Relaxed surfaces of Pb3SnTe4 (Pm-3m)

Miller indices refer to the conventional cell with roughly a = 6.5 Å. A slab's termination, or an adsorbate's site, needn't be the most stable one. Unless it was free, the lattice is the bulk crystal's, which may come from another functional.

A (110) slab with H added as an adsorbate (HPb6Sn2Te8), relaxed in RPBE with the first 10 atoms held:
17
Lattice="6.6158 0 0 0 9.3561 0 0 0 23.7761" pbc="T T F"
Te 0 6.956 5.916
Pb 3.308 7.026 6.24
Te 3.308 0.035 8.203
Te 3.308 4.705 8.213
Sn 0 5.008 8.194
Pb 0 9.058 8.207
Pb 3.308 7.027 10.334
Te 0 6.963 10.483
Te 0 2.285 10.793
Pb 3.308 2.349 10.943
Sn 0.167 0.028 12.715
Te 3.314 4.748 13.039
Te 3.194 0.075 13.14
Pb 6.609 4.537 13.078
H 6.562 1.172 14.431
Pb 3.244 2.477 15.108
Te 0.047 2.676 15.575

A (110) slab with H added as an adsorbate (HPb6Sn2Te8, net moment 1 μB), relaxed in RPBE with the first 10 atoms held:
17
Lattice="6.6158 0 0 0 9.3561 0 0 0 23.7761" pbc="T T F"
Te 0 6.956 5.916
Pb 3.308 7.026 6.24
Te 3.308 0.035 8.203
Te 3.308 4.705 8.213
Sn 0 5.008 8.194
Pb 0 9.058 8.207
Pb 3.308 7.027 10.334
Te 0 6.963 10.483
Te 0 2.285 10.793
Pb 3.308 2.349 10.943
Sn 0.194 0.046 12.757
Pb 6.598 4.528 13.043
Te 3.295 4.774 13.012
Te 3.211 0.142 13.199
H 6.582 1.209 14.423
Pb 3.254 2.56 15.155
Te 0.008 2.713 15.593

A (110) slab with H added as an adsorbate (HPb6Sn2Te8, net moment 0.3 μB), relaxed in RPBE with the first 10 atoms held:
17
Lattice="6.6158 0 0 0 9.3561 0 0 0 23.7761" pbc="T T F"
Te 0 6.956 5.916
Pb 3.308 7.026 6.24
Te 3.308 0.035 8.203
Te 3.308 4.705 8.213
Sn 0 5.008 8.194
Pb 0 9.058 8.207
Pb 3.308 7.027 10.334
Te 0 6.963 10.483
Te 0 2.285 10.793
Pb 3.308 2.349 10.943
Te 3.35 4.748 12.882
Pb 6.513 4.464 13.044
Sn 0.106 0.429 13.101
Te 3.084 9.296 13.085
Te 6.601 2.316 15.363
Pb 3.134 1.759 15.545
H 2.993 0.273 16.712
